Relaxed surfaces of Hf3ZrC4 (Pm-3m)

Miller indices refer to the conventional cell with roughly a = 4.7 Å. A slab's termination, or an adsorbate's site, needn't be the most stable one. Unless it was free, the lattice is the bulk crystal's, which may come from another functional.

A (100) slab (12 C, 9 Hf and 3 Zr atoms), relaxed in r2SCAN with the first 8 atoms held:
24
Lattice="4.6584 0 0 0 4.6584 0 0 0 26.6461" pbc="T T F"
Zr 0 0 12.158
C 2.329 0 12.158
C 0 2.329 12.158
Hf 2.329 2.329 12.158
C 0 0 14.488
Hf 2.329 0 14.488
Hf 0 2.329 14.488
C 2.329 2.329 14.488
C 2.329 0 7.521
C 0 2.329 7.521
Zr 0 0 7.559
Hf 2.329 2.329 7.61
C 0 0 9.81
C 2.329 2.329 9.82
Hf 2.329 0 9.852
Hf 0 2.329 9.852
Zr 0 0 16.792
C 2.329 0 16.832
C 0 2.329 16.832
Hf 2.329 2.329 16.793
Hf 2.329 0 19.056
Hf 0 2.329 19.056
C 2.329 2.329 19.125
C 0 0 19.158
